Relaxed surfaces of Cs3Al3SSe4O (P-1)

Miller indices refer to the conventional cell with roughly a = 7.5 Å, b = 7.6 Å, c = 17.4 Å, alpha = 111.8°, beta = 102.6°, gamma = 59.2°. A slab's termination, or an adsorbate's site, needn't be the most stable one. Unless it was free, the lattice is the bulk crystal's, which may come from another functional.

A (100) slab (12 Al, 12 Cs, 4 O, 4 S and 16 Se atoms), relaxed in r2SCAN:
48
Lattice="7.5126 0 0 1.0366 16.197 0 0 0 26.7794" pbc="T T F"
Cs 3.73 9.665 8.248
Se 7.908 11.307 8.442
Cs 1.49 14.984 8.463
Se 4.594 0.647 8.636
Cs 5.996 4.061 8.561
Se 2.487 5.574 8.714
S 4.353 13.064 8.845
Se 6.574 7.575 9.02
Al 6.296 12.395 9.829
O 1.659 2.278 9.886
Al 5.292 14.841 9.893
Al 7.409 9.582 10.021
Al 0.98 6.718 10.166
Al 3.134 1.464 10.361
Al 2.098 3.905 10.38
O 6.765 14.007 10.351
Se 1.789 8.716 11.219
S 4.001 3.256 11.477
Se 5.895 10.702 11.48
Se 3.845 15.669 11.637
Se 0.473 4.985 11.752
Cs 6.917 1.302 11.854
Cs 2.254 12.304 11.927
Cs 4.647 6.723 12.165
Cs 7.488 9.389 14.614
Cs 2.368 3.808 14.852
Cs 5.218 14.81 14.926
Se 4.149 11.127 15.027
Se 0.778 0.443 15.142
Se 6.24 5.41 15.299
S 8.134 12.857 15.303
Se 2.834 7.396 15.561
O 5.37 2.105 16.428
Al 2.524 12.207 16.4
Al 1.488 14.648 16.418
Al 3.642 9.395 16.614
Al 4.726 6.531 16.759
Al 6.843 1.271 16.887
O 2.964 13.834 16.894
Al 5.839 3.717 16.951
Se 5.561 8.537 17.76
S 0.27 3.048 17.934
Se 2.135 10.538 18.065
Se 7.541 15.465 18.144
Cs 6.139 12.051 18.218
Cs 3.133 1.128 18.316
Se 4.227 4.805 18.337
Cs 0.893 6.448 18.532

A (1-10) slab (18 Al, 18 Cs, 6 O, 6 S and 24 Se atoms), relaxed in r2SCAN with the first 28 atoms held:
72
Lattice="13.0536 0 0 -5.5837 16.5259 0 0 0 27.6425" pbc="T T F"
Se 4.255 7.773 11.908
S 7.878 12.195 11.851
S 6.093 2.106 12.131
Se 9.716 6.528 12.073
Se -2.003 10.177 13.048
O 11.45 0.983 13.057
Se -4.057 15.788 13.166
Se -0.295 4.337 13.286
Cs 4.408 11.136 13.341
Cs 2.907 16.434 13.444
Cs 6.437 5.395 13.62
Al 8.935 11.14 13.581
Al 8.052 13.635 13.602
Al 9.815 8.244 13.738
Al 10.674 5.315 13.904
Cs 0.998 8.164 14.022
Al 6.853 16.45 14.041
Al 11.554 2.419 14.062
Cs -1.056 13.652 14.199
Cs 3.027 2.423 14.301
Se 7.73 9.223 14.356
Se 5.909 14.298 14.477
Se 9.438 3.382 14.594
O -4.014 12.577 14.585
S 1.342 11.453 15.512
Se -2.281 7.032 15.569
Se 3.18 5.786 15.734
S -0.442 1.364 15.792
S 1.246 12.919 8.247
Se 3.152 7.268 8.415
O 5.02 1.728 9.409
Se 4.548 10.912 9.41
Se 2.574 16.502 9.572
Cs 2.358 0.701 9.681
Se 6.312 5.125 9.715
Cs -1.659 11.86 9.758
Al 2.408 11.881 9.865
Al 1.537 14.364 9.935
Al 3.295 8.982 10.042
Al 4.165 6.067 10.184
Cs 0.188 6.433 10.241
Al 6.011 0.662 10.37
Al 5.088 3.182 10.374
Cs 7.297 8.829 10.433
Cs 5.339 14.281 10.573
Cs 9.193 3.154 10.777
Se 1.246 9.969 10.802
Se 2.947 4.11 10.914
O 2.554 13.3 10.905
Se -0.555 15.079 10.928
O 4.881 0.259 16.737
Se 4.488 9.45 16.729
Se 2.406 15.006 16.714
Se 6.189 3.59 16.841
Cs -1.758 10.405 16.865
Cs -3.488 15.804 17.069
Cs 0.138 4.73 17.21
Al 2.348 10.378 17.269
Al 1.424 12.898 17.273
Cs 7.247 7.126 17.401
Al 3.27 7.492 17.459
Al 4.141 4.577 17.6
Al 0.314 15.721 17.708
Al 5.028 1.678 17.777
Cs 9.095 1.699 17.884
Se 1.123 8.435 17.928
Cs 5.077 12.858 17.962
Se -0.723 13.583 18.071
Se 2.887 2.647 18.233
O 2.415 11.831 18.233
Se 4.283 6.292 19.227
S 6.19 0.64 19.395
